Relaxed surfaces of ZnCd2Te3 (P42/mmc)

Miller indices refer to the conventional cell with roughly a = 7.9 Å, c = 7.8 Å. A slab's termination, or an adsorbate's site, needn't be the most stable one. Unless it was free, the lattice is the bulk crystal's, which may come from another functional.

A (111) slab (12 Cd, 18 Te and 6 Zn atoms), relaxed in r2SCAN+rVV10:
36
Lattice="11.0972 0 0 5.4593 9.6615 0 0 0 25.8682" pbc="T T F"
Te 7.125 3.99 6.932
Te 6.526 8.867 7.19
Te 13.685 6.372 7.314
Cd 4.488 4.469 7.735
Cd 7.781 6.456 7.848
Zn 15.281 8.299 7.999
Cd 7.146 2.484 9.325
Cd 2.577 0.007 9.423
Te 4.303 2.326 9.516
Zn 12.437 7.088 9.561
Te 9.699 7.305 9.711
Te 13.69 9.491 9.683
Te 1.371 0.935 11.767
Cd 2.965 3.261 11.813
Te 8.311 3.406 11.769
Te 12.398 5.599 11.755
Zn 9.724 5.675 11.842
Cd 9.635 0.908 11.911
Zn 7.011 4.091 14.026
Cd 7.1 8.858 13.958
Te 4.337 4.167 14.113
Te 8.425 6.36 14.1
Cd 13.77 6.505 14.055
Te 15.365 8.831 14.101
Te 3.045 0.275 16.185
Te 7.036 2.461 16.157
Zn 4.298 2.678 16.307
Cd 8.699 0.097 16.445
Te 12.432 7.44 16.352
Cd 9.589 7.281 16.543
Zn 1.454 1.466 17.87
Cd 8.954 3.31 18.02
Cd 12.248 5.297 18.133
Te 3.05 3.393 18.554
Te 10.21 0.898 18.678
Te 9.61 5.776 18.936

A (112) slab (16 Cd, 24 Te and 8 Zn atoms), relaxed in r2SCAN+rVV10:
48
Lattice="11.1862 0 0 0 13.6277 0 0 0 25.6545" pbc="T T F"
Te 6.754 5.881 7.261
Te 10.025 12.695 7.261
Te 5.447 1.097 7.627
Te 0.146 7.911 7.627
Cd 9.427 6.016 7.959
Cd 7.352 12.83 7.959
Cd 6.765 3.405 8.727
Cd 10.014 10.219 8.727
Zn 10.734 0.977 8.76
Zn 6.045 7.791 8.76
Te 9.64 3.359 9.115
Te 7.139 10.173 9.115
Cd 4.261 0.935 10.159
Cd 1.332 7.749 10.159
Te 1.365 1.199 10.582
Te 4.228 8.013 10.582
Te 5.441 3.294 11.217
Te 0.152 10.108 11.217
Zn 11.132 3.322 11.352
Zn 5.647 10.136 11.352
Te 1.287 5.547 11.945
Te 4.306 12.361 11.945
Cd 4.122 5.623 12.137
Cd 1.471 12.437 12.137
Cd 7.065 3.268 13.517
Cd 9.715 10.082 13.517
Te 9.899 3.344 13.71
Te 6.88 10.158 13.71
Zn 0.054 5.569 14.303
Zn 5.539 12.383 14.303
Te 5.745 5.598 14.437
Te 11.034 12.411 14.437
Te 6.958 0.878 15.072
Te 9.821 7.692 15.072
Cd 9.855 1.142 15.495
Cd 6.925 7.956 15.495
Te 1.546 5.532 16.54
Te 4.047 12.346 16.54
Zn 5.141 1.101 16.895
Cd 4.421 5.486 16.927
Zn 0.452 7.914 16.895
Cd 1.172 12.3 16.927
Cd 1.759 2.875 17.695
Cd 3.834 9.689 17.695
Te 11.04 0.98 18.027
Te 5.739 7.794 18.027
Te 4.432 3.01 18.393
Te 1.161 9.824 18.393

A (101) slab (8 Cd, 12 Te and 4 Zn atoms), relaxed in r2SCAN+rVV10:
24
Lattice="7.9098 0 0 0 11.0972 0 0 0 22.8645" pbc="T T F"
Te 3.955 6.882 6.834
Te 0 9.912 7.065
Cd 3.955 4.445 7.949
Zn 0 1.098 8.126
Cd 1.95 8.262 8.376
Cd 5.96 8.262 8.376
Te 1.886 2.77 8.959
Te 6.024 2.77 8.959
Te 3.955 9.686 9.806
Te 0 6.765 9.926
Cd 3.955 1.365 10.282
Zn 0 4.13 10.281
Zn 0 6.788 12.584
Cd 3.955 9.553 12.583
Te 0 4.153 12.938
Te 3.955 1.233 13.059
Te 1.886 8.148 13.906
Te 6.024 8.148 13.906
Cd 1.95 2.657 14.488
Cd 5.96 2.657 14.488
Zn 0 9.821 14.739
Cd 3.955 6.474 14.916
Te 0 1.007 15.799
Te 3.955 4.036 16.03

A (211) slab (16 Cd, 24 Te and 8 Zn atoms), relaxed in r2SCAN+rVV10:
48
Lattice="11.0972 0 0 0.1786 13.6265 0 0 0 25.697" pbc="T T F"
Te 4.576 12.403 6.938
Te 1.295 5.804 7.234
Te 5.437 3.575 7.797
Cd 1.985 11.96 7.791
Zn 3.729 5.441 8.028
Te 11.091 10.138 7.988
Cd 5.395 10.401 8.548
Cd 0.367 3.656 8.567
Te 1.449 1.032 8.727
Cd 4.279 1.104 8.678
Zn 1.297 7.97 8.855
Te 3.999 7.941 8.976
Cd 6.754 3.395 10.266
Zn 10.006 10.26 10.406
Te 9.66 3.19 10.585
Te 7.219 10.221 10.615
Cd 0.173 0.959 11.228
Te 5.591 0.958 11.247
Te 11.147 7.962 11.211
Cd 5.567 8.028 11.335
Te 7.059 5.685 11.846
Te 9.866 12.371 12.019
Cd 9.869 5.571 12.109
Zn 7.177 12.465 12.101
Zn 4.278 1.014 13.597
Cd 1.585 7.907 13.588
Te 1.588 1.108 13.678
Te 4.395 7.794 13.851
Cd 5.888 5.451 14.362
Te 0.307 5.517 14.487
Cd 0.184 12.519 14.469
Te 5.863 12.521 14.45
Te 4.235 3.258 15.082
Te 1.795 10.289 15.112
Zn 1.449 3.219 15.291
Cd 4.701 10.084 15.432
Te 7.456 5.537 16.721
Zn 10.157 5.509 16.842
Cd 7.175 12.375 17.019
Te 10.006 12.446 16.97
Cd 6.06 3.078 17.149
Cd 11.087 9.823 17.13
Te 0.364 3.341 17.709
Zn 7.725 8.038 17.669
Cd 9.47 1.519 17.906
Te 6.017 9.904 17.9
Te 10.159 7.675 18.463
Te 6.879 1.076 18.76

A (212) slab (16 Cd, 24 Te and 8 Zn atoms), relaxed in r2SCAN+rVV10 with the first 16 atoms held:
48
Lattice="11.0972 0 0 5.4593 16.7643 0 0 0 24.8506" pbc="T T F"
Te 6.965 12.66 11.04
Zn 1.543 4.251 11.116
Zn 4.273 12.633 11.116
Te 9.949 4.224 11.193
Cd 8.457 10.361 11.789
Te 14.005 10.418 11.809
Cd 4.278 7.996 12.388
Te 7.092 7.983 12.425
Te 9.822 16.365 12.425
Cd 12.636 16.352 12.462
Te 14.005 13.931 13.041
Cd 8.457 13.987 13.061
Zn 9.911 3.333 13.734
Te 1.505 3.36 13.657
Zn 12.641 11.715 13.734
Te 9.949 11.688 13.811
Te 9.904 1.678 6.934
Te 8.307 15.598 7.731
Cd 1.308 1.147 7.781
Te 6.899 5.325 8.342
Cd 14.529 16.167 8.299
Te 15.214 13.541 8.56
Zn 6.593 14.13 8.898
Cd 8.453 3.045 9.04
Zn 4.585 4.894 9.215
Te 2.985 2.818 9.38
Te 9.727 9.069 9.506
Cd 4.261 0.246 9.718
Te 7.095 0.647 9.816
Cd 8.532 6.604 10.349
Cd 12.253 8.801 10.335
Te 2.845 6.478 10.464
Te 8.609 1.106 14.387
Cd 2.922 0.98 14.501
Cd 15.758 15.548 14.515
Te 4.359 6.937 15.034
Cd 7.193 7.338 15.133
Te 7.187 15.28 15.345
Te 8.469 4.766 15.47
Zn 6.87 2.691 15.636
Cd 3.001 4.54 15.811
Zn 10.321 10.218 15.953
Te 12.797 10.808 16.29
Te 4.555 2.259 16.508
Cd 13.482 8.182 16.552
Cd 10.146 6.437 17.07
Te 8.606 8.75 17.119
Te 12.647 5.906 17.916
